Relaxed surfaces of Sr3LaZnRuO8 (Amm2)

Miller indices refer to the conventional cell with roughly a = 5.6 Å, b = 5.6 Å, c = 12.6 Å. A slab's termination, or an adsorbate's site, needn't be the most stable one. Unless it was free, the lattice is the bulk crystal's, which may come from another functional.

A (010) slab (6 La, 48 O, 6 Ru, 18 Sr and 6 Zn atoms), relaxed in r2SCAN with the first 52 atoms held:
84
Lattice="11.117 0 0 0 12.5801 0 0 0 23.8698" pbc="T T F"
O 1.447 4.383 6.674
O 4.112 4.383 6.674
O 7.005 4.383 6.674
O 9.67 4.383 6.674
O 2.779 0.201 7.849
O 8.338 0.201 7.849
Ru 0 4.5 7.801
Ru 5.558 4.5 7.801
Sr 2.779 6.26 7.88
Sr 8.338 6.26 7.88
O 2.779 8.887 7.902
O 8.338 8.887 7.902
Zn 2.779 10.837 7.942
Zn 8.338 10.837 7.942
La 2.779 2.836 8.008
La 8.338 2.836 8.008
O 0 6.515 7.987
O 5.558 6.515 7.987
Sr 0 0.156 8.108
Sr 5.558 0.156 8.108
O 0 2.446 8.074
O 5.558 2.446 8.074
Sr 0 8.83 8.094
Sr 5.558 8.83 8.094
O 1.364 4.488 9.259
O 4.194 4.488 9.259
O 6.923 4.488 9.259
O 9.753 4.488 9.259
O 1.364 10.778 9.34
O 4.194 10.778 9.34
O 6.923 10.778 9.34
O 9.753 10.778 9.34
Sr 2.779 0.029 10.685
Sr 8.338 0.029 10.685
O 0 0.213 10.685
O 5.558 0.213 10.685
O 2.779 2.404 10.685
O 8.338 2.404 10.685
Sr 0 2.712 10.685
Sr 5.558 2.712 10.685
Zn 2.779 4.513 10.685
Zn 8.338 4.513 10.685
Sr 0 6.287 10.685
Sr 5.558 6.287 10.685
O 2.779 6.742 10.685
O 8.338 6.742 10.685
O 0 8.779 10.685
O 5.558 8.779 10.685
La 2.779 8.999 10.685
La 8.338 8.999 10.685
Ru 0 10.824 10.685
Ru 5.558 10.824 10.685
O 1.379 4.49 12.106
O 4.18 4.49 12.106
O 6.937 4.49 12.106
O 9.738 4.49 12.106
O 1.333 10.767 12.074
O 4.226 10.767 12.074
O 6.891 10.767 12.074
O 9.784 10.767 12.074
Sr 0 0.152 13.27
Sr 5.558 0.152 13.27
O 0 2.447 13.286
O 5.558 2.447 13.286
Sr 0 8.83 13.287
Sr 5.558 8.83 13.287
La 2.779 2.835 13.358
La 8.338 2.835 13.358
O 0 6.51 13.375
O 5.558 6.51 13.375
Zn 2.779 10.836 13.432
Zn 8.338 10.836 13.432
O 2.779 0.203 13.513
O 8.338 0.203 13.513
Sr 2.779 6.259 13.487
Sr 8.338 6.259 13.487
O 2.779 8.881 13.468
O 8.338 8.881 13.468
Ru 0 4.5 13.56
Ru 5.558 4.5 13.56
O 1.444 4.382 14.69
O 4.114 4.382 14.69
O 7.003 4.382 14.69
O 9.672 4.382 14.69

A (010) slab with CO added as an adsorbate (1 C, 6 La, 49 O, 6 Ru, 18 Sr and 6 Zn atoms, net moment 0.1 μB), relaxed in r2SCAN with the first 52 atoms held:
86
Lattice="11.117 0 0 0 12.5801 0 0 0 23.8698" pbc="T T F"
O 1.447 4.383 6.674
O 4.112 4.383 6.674
O 7.005 4.383 6.674
O 9.67 4.383 6.674
O 2.779 0.201 7.849
O 8.338 0.201 7.849
Ru 0 4.5 7.801
Ru 5.558 4.5 7.801
Sr 2.779 6.26 7.88
Sr 8.338 6.26 7.88
O 2.779 8.887 7.902
O 8.338 8.887 7.902
Zn 2.779 10.837 7.942
Zn 8.338 10.837 7.942
La 2.779 2.836 8.008
La 8.338 2.836 8.008
O 0 6.515 7.987
O 5.558 6.515 7.987
Sr 0 0.156 8.108
Sr 5.558 0.156 8.108
O 0 2.446 8.074
O 5.558 2.446 8.074
Sr 0 8.83 8.094
Sr 5.558 8.83 8.094
O 1.364 4.488 9.259
O 4.194 4.488 9.259
O 6.923 4.488 9.259
O 9.753 4.488 9.259
O 1.364 10.778 9.34
O 4.194 10.778 9.34
O 6.923 10.778 9.34
O 9.753 10.778 9.34
Sr 2.779 0.029 10.685
Sr 8.338 0.029 10.685
O 0 0.213 10.685
O 5.558 0.213 10.685
O 2.779 2.404 10.685
O 8.338 2.404 10.685
Sr 0 2.712 10.685
Sr 5.558 2.712 10.685
Zn 2.779 4.513 10.685
Zn 8.338 4.513 10.685
Sr 0 6.287 10.685
Sr 5.558 6.287 10.685
O 2.779 6.742 10.685
O 8.338 6.742 10.685
O 0 8.779 10.685
O 5.558 8.779 10.685
La 2.779 8.999 10.685
La 8.338 8.999 10.685
Ru 0 10.824 10.685
Ru 5.558 10.824 10.685
O 1.355 4.468 12.101
O 4.197 4.502 12.102
O 6.944 4.473 12.101
O 9.733 4.49 12.102
O 1.368 10.662 12.133
O 4.2 10.676 12.133
O 6.894 10.764 12.061
O 9.77 10.771 12.062
Sr 5.597 0.155 13.24
Sr 11.087 0.128 13.262
O 2.803 0.471 13.271
O 5.591 2.441 13.272
O 11.024 2.425 13.276
La 2.797 2.826 13.3
La 8.346 2.798 13.337
Sr 5.675 8.815 13.33
O 5.629 6.48 13.378
O 11.102 6.473 13.376
Sr 10.872 8.81 13.388
Zn 8.324 10.853 13.426
O 8.322 0.21 13.49
Sr 8.318 6.216 13.49
O 8.313 8.893 13.491
Zn 2.81 11.203 13.521
Ru 5.584 4.485 13.563
Ru 11.091 4.476 13.565
Sr 2.762 6.124 13.598
O 3.233 8.524 14.038
C 2.523 9.522 14.47
O 1.407 4.316 14.694
O 4.146 4.359 14.697
O 7.017 4.353 14.691
O 9.658 4.382 14.69
O 1.45 9.323 15.092

A (010) slab with CO added as an adsorbate (1 C, 6 La, 49 O, 6 Ru, 18 Sr and 6 Zn atoms), relaxed in r2SCAN with the first 52 atoms held:
86
Lattice="11.117 0 0 0 12.5801 0 0 0 23.8698" pbc="T T F"
O 1.447 4.383 6.674
O 4.112 4.383 6.674
O 7.005 4.383 6.674
O 9.67 4.383 6.674
O 2.779 0.201 7.849
O 8.338 0.201 7.849
Ru 0 4.5 7.801
Ru 5.558 4.5 7.801
Sr 2.779 6.26 7.88
Sr 8.338 6.26 7.88
O 2.779 8.887 7.902
O 8.338 8.887 7.902
Zn 2.779 10.837 7.942
Zn 8.338 10.837 7.942
La 2.779 2.836 8.008
La 8.338 2.836 8.008
O 0 6.515 7.987
O 5.558 6.515 7.987
Sr 0 0.156 8.108
Sr 5.558 0.156 8.108
O 0 2.446 8.074
O 5.558 2.446 8.074
Sr 0 8.83 8.094
Sr 5.558 8.83 8.094
O 1.364 4.488 9.259
O 4.194 4.488 9.259
O 6.923 4.488 9.259
O 9.753 4.488 9.259
O 1.364 10.778 9.34
O 4.194 10.778 9.34
O 6.923 10.778 9.34
O 9.753 10.778 9.34
Sr 2.779 0.029 10.685
Sr 8.338 0.029 10.685
O 0 0.213 10.685
O 5.558 0.213 10.685
O 2.779 2.404 10.685
O 8.338 2.404 10.685
Sr 0 2.712 10.685
Sr 5.558 2.712 10.685
Zn 2.779 4.513 10.685
Zn 8.338 4.513 10.685
Sr 0 6.287 10.685
Sr 5.558 6.287 10.685
O 2.779 6.742 10.685
O 8.338 6.742 10.685
O 0 8.779 10.685
O 5.558 8.779 10.685
La 2.779 8.999 10.685
La 8.338 8.999 10.685
Ru 0 10.824 10.685
Ru 5.558 10.824 10.685
O 6.912 10.747 12.121
O 9.762 10.74 12.12
O 1.309 10.771 12.088
O 4.25 10.763 12.087
O 1.426 4.496 12.196
O 4.132 4.486 12.199
O 6.919 4.493 12.158
O 9.757 4.482 12.159
Sr 5.615 0.104 13.234
Sr 11.055 0.103 13.233
La 2.774 2.633 13.206
O 0.046 2.431 13.28
O 5.542 2.433 13.281
Sr 2.781 6.447 13.263
Sr 5.617 8.835 13.288
Sr 11.063 8.836 13.289
La 8.333 2.778 13.428
O 0 6.48 13.398
O 5.546 6.479 13.396
O 2.775 8.882 13.365
Zn 2.78 10.829 13.388
Zn 8.338 10.82 13.447
O 2.789 0.204 13.455
O 8.343 0.25 13.535
Ru 5.582 4.472 13.537
Ru 11.097 4.473 13.537
Sr 8.341 6.259 13.593
O 8.334 8.837 13.555
O 6.971 4.329 14.738
O 9.707 4.317 14.735
O 1.68 4.082 14.95
O 3.89 4.073 14.951
C 2.788 4.725 15.292
O 2.79 5.874 15.745

A (011) slab (6 La, 48 O, 6 Ru, 18 Sr and 6 Zn atoms), relaxed in r2SCAN+rVV10 with the first 34 atoms held:
84
Lattice="8.8115 0 0 -1.8326 8.6189 0 0 0 30.8002" pbc="T T F"
Sr 7.083 1.4 12.166
Sr 1.761 5.709 12.166
Zn 1.265 2.544 12.873
Zn 4.754 6.853 12.873
Sr 4.295 3.657 13.602
Sr -1.027 7.966 13.602
O 2.769 1.326 13.726
O 6.258 5.635 13.726
O -0.041 1.785 14.188
O 1.735 3.979 14.188
O 3.448 6.094 14.188
O 5.225 8.288 14.188
O 6.061 2.227 14.604
O 0.739 6.536 14.604
Sr -0.871 4.273 14.68
Sr 2.618 8.582 14.68
Ru 7.461 1.094 15.397
Ru 2.139 5.403 15.397
La 1.685 2.203 16.129
La 5.175 6.512 16.129
O 3.591 4.227 16.221
O -1.731 8.536 16.221
O 6.217 0.35 16.643
O 7.93 2.465 16.643
O 0.895 4.659 16.643
O 2.608 6.775 16.643
O 3.291 0.903 17.039
O 6.78 5.212 17.039
Sr 5.353 2.801 17.219
Sr 0.031 7.11 17.219
Zn -0.466 3.945 17.927
Zn 3.024 8.254 17.927
Sr 7.887 0.749 18.656
Sr 2.565 5.058 18.656
O 5.092 0.228 8.233
Zn 3.408 0.835 8.249
Sr 6.172 2.48 8.684
Sr 0.346 6.243 8.696
O 1.866 0.213 9.08
O 3.345 2.569 9.089
O -0.836 4.214 9.13
O 5.1 4.734 9.081
O 6.843 6.921 9.105
Sr 4.393 7.184 9.527
O 7.873 0.956 9.689
O 2.37 5.22 9.672
Sr 0.871 2.813 9.808
Ru 3.825 4.065 10.238
Ru -1.469 8.279 10.274
O 5.292 2.798 11.093
La 6.882 5.083 11.055
O -0.089 6.992 11.124
La 3.385 0.918 11.303
O 0.961 0.986 11.623
O 2.641 3.274 11.632
O 4.336 5.376 11.567
O 6.088 7.627 11.566
O -0.327 3.739 12.115
O 3.154 8.145 12.074
O 4.547 7.088 18.81
O 1.014 2.74 18.871
O 5.214 1.15 19.234
O 1.7 7.49 19.234
O 7.024 3.16 19.261
O -0.009 5.396 19.268
Sr 2.733 1.268 19.523
Sr 6.27 5.678 19.75
O 4.377 3.708 19.815
O -0.953 7.943 19.819
Ru 5.777 2.491 20.558
Ru 0.485 6.72 20.589
La 3.487 7.94 20.973
O 7.156 1.17 21.104
La -0.047 3.583 21.105
O 1.97 5.504 21.139
O 6.393 3.813 21.738
O -0.721 5.956 21.779
O 4.483 1.841 21.916
O 5.04 6.67 21.868
O 1.053 8.109 21.852
Sr 4.03 4.505 22.147
Sr 6.987 8.252 22.129
O 1.152 2.021 22.339
Zn 2.805 1.293 22.464

A (010) slab (8 La, 64 O, 8 Ru, 24 Sr and 8 Zn atoms), relaxed in r2SCAN+rVV10 with the first 48 atoms held:
112
Lattice="11.0901 0 0 0 12.5335 0 0 0 26.6056" pbc="T T F"
Sr 2.773 0.029 11.922
Sr 8.318 0.029 11.922
O 0 0.217 11.922
O 5.545 0.217 11.922
O 2.773 2.394 11.922
O 8.318 2.394 11.922
Sr 0 2.701 11.922
Sr 5.545 2.701 11.922
Zn 2.773 4.509 11.922
Zn 8.318 4.509 11.922
Sr 0 6.264 11.922
Sr 5.545 6.264 11.922
O 2.773 6.71 11.922
O 8.318 6.71 11.922
O 0 8.741 11.922
O 5.545 8.741 11.922
La 2.773 8.968 11.922
La 8.318 8.968 11.922
Ru 0 10.783 11.922
Ru 5.545 10.783 11.922
O 1.361 4.47 13.342
O 4.184 4.47 13.342
O 6.906 4.47 13.342
O 9.729 4.47 13.342
O 1.361 10.737 13.263
O 4.184 10.737 13.263
O 6.906 10.737 13.263
O 9.729 10.737 13.263
O 2.773 0.443 14.683
O 8.318 0.443 14.683
O 0 2.474 14.683
O 5.545 2.474 14.683
La 2.773 2.701 14.683
La 8.318 2.701 14.683
Ru 0 4.517 14.683
Ru 5.545 4.517 14.683
Sr 2.773 6.295 14.683
Sr 8.318 6.295 14.683
O 0 6.484 14.683
O 5.545 6.484 14.683
O 2.773 8.661 14.683
O 8.318 8.661 14.683
Sr 0 8.968 14.683
Sr 5.545 8.968 14.683
Zn 2.773 10.776 14.683
Zn 8.318 10.776 14.683
Sr 0 12.531 14.683
Sr 5.545 12.531 14.683
O 1.448 4.358 7.95
O 4.098 4.358 7.95
O 6.993 4.358 7.95
O 9.643 4.358 7.95
O 2.773 0.198 9.087
O 8.318 0.198 9.087
Ru 0 4.484 9.092
Ru 5.545 4.484 9.092
Sr 2.773 6.228 9.128
Sr 8.318 6.228 9.128
O 2.773 8.843 9.156
O 8.318 8.843 9.156
Zn 2.773 10.792 9.17
Zn 8.318 10.792 9.17
Sr 0 0.149 9.324
Sr 5.545 0.149 9.324
La 2.773 2.823 9.252
La 8.318 2.823 9.252
O 0 6.49 9.277
O 5.545 6.49 9.277
Sr 0 8.799 9.319
Sr 5.545 8.799 9.319
O 0 2.436 9.376
O 5.545 2.436 9.376
O 1.373 4.481 10.549
O 4.172 4.481 10.549
O 6.918 4.481 10.549
O 9.717 4.481 10.549
O 1.313 10.734 10.517
O 4.232 10.734 10.517
O 6.858 10.734 10.517
O 9.777 10.734 10.517
O 1.313 4.467 16.088
O 4.232 4.467 16.088
O 6.858 4.467 16.088
O 9.777 4.467 16.088
O 1.373 10.748 16.057
O 4.172 10.748 16.057
O 6.918 10.748 16.057
O 9.717 10.748 16.057
O 0 8.702 17.23
O 5.545 8.702 17.23
O 0 0.223 17.328
O 5.545 0.223 17.328
Sr 0 2.532 17.286
Sr 5.545 2.532 17.286
Sr 0 6.416 17.282
Sr 5.545 6.416 17.282
O 2.773 2.577 17.45
O 8.318 2.577 17.45
Zn 2.773 4.526 17.435
Zn 8.318 4.526 17.435
La 2.773 9.09 17.354
La 8.318 9.09 17.354
O 2.773 6.464 17.519
O 8.318 6.464 17.519
Ru 0 10.75 17.513
Ru 5.545 10.75 17.513
Sr 2.773 12.495 17.478
Sr 8.318 12.495 17.478
O 1.447 10.625 18.656
O 4.098 10.625 18.656
O 6.993 10.625 18.656
O 9.643 10.625 18.656

A (011) slab (8 La, 64 O, 8 Ru, 24 Sr and 8 Zn atoms), relaxed in r2SCAN+rVV10 with the first 38 atoms held:
112
Lattice="8.8115 0 0 -1.8326 8.6189 0 0 0 35.8536" pbc="T T F"
O 6.061 2.227 14.604
O 0.739 6.536 14.604
Sr -0.871 4.273 14.68
Sr 2.618 8.582 14.68
Ru 7.461 1.094 15.397
Ru 2.139 5.403 15.397
La 1.685 2.203 16.129
La 5.175 6.512 16.129
O 3.591 4.227 16.221
O -1.731 8.536 16.221
O 6.217 0.35 16.643
O 7.93 2.465 16.643
O 0.895 4.659 16.643
O 2.608 6.775 16.643
O 3.291 0.903 17.039
O 6.78 5.212 17.039
Sr 5.353 2.801 17.219
Sr 0.031 7.11 17.219
Zn -0.466 3.945 17.927
Zn 3.024 8.254 17.927
Sr 7.887 0.749 18.656
Sr 2.565 5.058 18.656
O 1.038 2.727 18.779
O 4.528 7.036 18.779
O 5.327 1.07 19.242
O 7.04 3.186 19.242
O 0.005 5.38 19.242
O 1.718 7.495 19.242
Sr 2.721 1.364 19.733
O 4.331 3.628 19.657
Sr 6.21 5.674 19.733
O -0.991 7.937 19.657
Ru 5.73 2.495 20.45
Ru 0.408 6.804 20.45
La -0.045 3.604 21.183
La 3.444 7.913 21.183
O 7.183 1.319 21.274
O 1.861 5.628 21.274
O 5.087 0.232 8.189
Zn 3.404 0.821 8.284
Sr 6.146 2.469 8.664
Sr 0.349 6.267 8.674
O 1.815 0.248 9.043
O 3.337 2.587 9.064
O -0.832 4.222 9.109
O 5.102 4.733 9.071
O 6.837 6.925 9.091
Sr 4.371 7.203 9.522
O 2.377 5.248 9.646
O 7.845 0.952 9.683
Sr 0.875 2.796 9.757
Ru 3.812 4.069 10.219
Ru -1.478 8.288 10.259
La 6.869 5.086 10.982
O 5.27 2.801 11.078
O -0.09 7.007 11.095
La 3.369 0.946 11.375
O 0.926 1.006 11.617
O 2.589 3.317 11.606
O 4.353 5.371 11.556
O 6.095 7.604 11.556
O 3.161 8.121 12.017
Sr 7.094 1.413 12.149
O -0.386 3.754 12.131
Sr 1.761 5.728 12.138
Zn 4.734 6.863 12.841
Zn 1.175 2.608 12.85
Sr 4.307 3.721 13.572
Sr -1.088 7.908 13.569
O 2.841 1.357 13.685
O 6.191 5.706 13.889
O 0.01 1.743 14.228
O 1.747 3.955 14.225
O 3.425 6.107 14.183
O 5.2 8.311 14.18
O 4.47 1.77 21.705
O 6.227 3.859 21.725
O -0.822 6.043 21.729
O 0.888 8.177 21.704
O 1.504 2.29 22.135
O 5.051 6.603 22.129
Sr 3.656 4.223 22.293
Sr -1.692 8.477 22.301
Zn 3.128 1.037 22.967
Zn 6.598 5.365 22.988
Sr 6.149 2.133 23.703
Sr 0.844 6.454 23.723
O 2.836 8.488 23.838
O -0.725 4.157 23.981
O 1.819 0.258 24.295
O 3.483 2.548 24.286
O 5.291 4.557 24.318
O 7.071 6.801 24.331
Sr 0.998 2.661 24.582
Sr 4.542 7.08 24.822
O 7.968 0.725 24.879
O 2.651 5.11 24.874
Ru 4.047 3.888 25.617
Ru -1.24 8.119 25.655
La 3.589 0.724 26.027
O 5.423 2.564 26.158
La 7.047 4.97 26.158
O 0.243 6.9 26.202
O 4.664 5.21 26.795
O 6.363 7.36 26.842
O 1.165 0.89 26.911
O 3.309 8.068 26.917
O 2.755 3.238 26.976
Sr 7.091 1.035 27.188
Sr 2.302 5.904 27.209
O -0.583 3.408 27.418
Zn 1.076 2.694 27.525

A (010) slab (12 La, 96 O, 12 Ru, 36 Sr and 12 Zn atoms), relaxed in r2SCAN+rVV10 with the first 64 atoms held:
168
Lattice="11.0901 0 0 0 12.5335 0 0 0 32.1277" pbc="T T F"
O 1.361 4.47 13.342
O 4.184 4.47 13.342
O 6.906 4.47 13.342
O 9.729 4.47 13.342
O 1.361 10.737 13.263
O 4.184 10.737 13.263
O 6.906 10.737 13.263
O 9.729 10.737 13.263
O 2.773 0.443 14.683
O 8.318 0.443 14.683
O 0 2.474 14.683
O 5.545 2.474 14.683
La 2.773 2.701 14.683
La 8.318 2.701 14.683
Ru 0 4.517 14.683
Ru 5.545 4.517 14.683
Sr 2.773 6.295 14.683
Sr 8.318 6.295 14.683
O 0 6.484 14.683
O 5.545 6.484 14.683
O 2.773 8.661 14.683
O 8.318 8.661 14.683
Sr 0 8.968 14.683
Sr 5.545 8.968 14.683
Zn 2.773 10.776 14.683
Zn 8.318 10.776 14.683
Sr 0 12.531 14.683
Sr 5.545 12.531 14.683
O 1.361 4.47 16.025
O 4.184 4.47 16.025
O 6.906 4.47 16.025
O 9.729 4.47 16.025
O 1.361 10.737 16.103
O 4.184 10.737 16.103
O 6.906 10.737 16.103
O 9.729 10.737 16.103
Sr 2.773 0.029 17.444
Sr 8.318 0.029 17.444
O 0 0.217 17.444
O 5.545 0.217 17.444
O 2.773 2.394 17.444
O 8.318 2.394 17.444
Sr 0 2.701 17.444
Sr 5.545 2.701 17.444
Zn 2.773 4.509 17.444
Zn 8.318 4.509 17.444
Sr 0 6.264 17.444
Sr 5.545 6.264 17.444
O 2.773 6.71 17.444
O 8.318 6.71 17.444
O 0 8.741 17.444
O 5.545 8.741 17.444
La 2.773 8.968 17.444
La 8.318 8.968 17.444
Ru 0 10.783 17.444
Ru 5.545 10.783 17.444
O 1.361 10.737 18.786
O 4.184 10.737 18.786
O 6.906 10.737 18.786
O 9.729 10.737 18.786
O 1.361 4.47 18.864
O 4.184 4.47 18.864
O 6.906 4.47 18.864
O 9.729 4.47 18.864
O 1.45 4.338 7.927
O 4.095 4.338 7.927
O 6.995 4.338 7.927
O 9.64 4.338 7.927
O 2.773 0.192 9.086
O 8.318 0.192 9.086
Ru 0 4.469 9.059
Ru 5.545 4.469 9.059
Sr 2.773 6.227 9.088
Sr 8.318 6.227 9.088
O 2.773 8.843 9.126
O 8.318 8.843 9.126
O 0 6.473 9.242
O 5.545 6.473 9.242
Zn 2.773 10.783 9.174
Zn 8.318 10.783 9.174
Sr 0 0.143 9.332
Sr 5.545 0.143 9.332
La 2.773 2.8 9.253
La 8.318 2.8 9.253
Sr 0 8.791 9.325
Sr 5.545 8.791 9.325
O 0 2.434 9.364
O 5.545 2.434 9.364
O 1.382 4.477 10.528
O 4.163 4.477 10.528
O 6.927 4.477 10.528
O 9.708 4.477 10.528
O 1.313 10.729 10.525
O 4.232 10.729 10.525
O 6.858 10.729 10.525
O 9.777 10.729 10.525
O 0 0.206 11.903
O 5.545 0.206 11.903
O 2.773 2.348 11.95
O 8.318 2.348 11.95
Sr 0 2.753 11.908
Sr 5.545 2.753 11.908
Zn 2.773 4.514 11.911
Zn 8.318 4.514 11.911
Sr 0 6.19 11.864
Sr 5.545 6.19 11.864
O 2.773 6.765 11.944
O 8.318 6.765 11.944
O 0 8.736 11.902
O 5.545 8.736 11.902
Ru 0 10.776 11.916
Ru 5.545 10.776 11.916
Sr 2.773 0.018 11.963
Sr 8.318 0.018 11.963
La 2.773 8.954 11.982
La 8.318 8.954 11.982
La 2.773 2.687 20.145
La 8.318 2.687 20.145
O 2.773 0.498 20.184
O 8.318 0.498 20.184
O 0 2.469 20.226
O 5.545 2.469 20.226
Ru 0 4.509 20.212
Ru 5.545 4.509 20.212
Sr 2.773 6.285 20.165
Sr 8.318 6.285 20.165
O 0 6.473 20.225
O 5.545 6.473 20.225
O 2.773 8.615 20.178
O 8.318 8.615 20.178
Sr 0 9.02 20.22
Sr 5.545 9.02 20.22
Zn 2.773 10.781 20.216
Zn 8.318 10.781 20.216
Sr 0 12.457 20.264
Sr 5.545 12.457 20.264
O 1.313 4.462 21.603
O 4.232 4.462 21.603
O 6.858 4.462 21.603
O 9.777 4.462 21.603
O 1.382 10.744 21.6
O 4.163 10.744 21.6
O 6.927 10.744 21.6
O 9.708 10.744 21.6
Sr 0 2.524 22.803
Sr 5.545 2.524 22.803
Sr 0 6.41 22.795
Sr 5.545 6.41 22.795
O 0 8.701 22.764
O 5.545 8.701 22.764
O 0 0.206 22.886
O 5.545 0.206 22.886
La 2.773 9.067 22.875
La 8.318 9.067 22.875
O 2.773 2.576 23.002
O 8.318 2.576 23.002
Zn 2.773 4.516 22.954
Zn 8.318 4.516 22.954
O 2.773 6.459 23.042
O 8.318 6.459 23.042
Sr 2.773 12.494 23.039
Sr 8.318 12.494 23.039
Ru 0 10.735 23.069
Ru 5.545 10.735 23.069
O 1.45 10.605 24.2
O 4.095 10.605 24.2
O 6.995 10.605 24.2
O 9.64 10.605 24.2
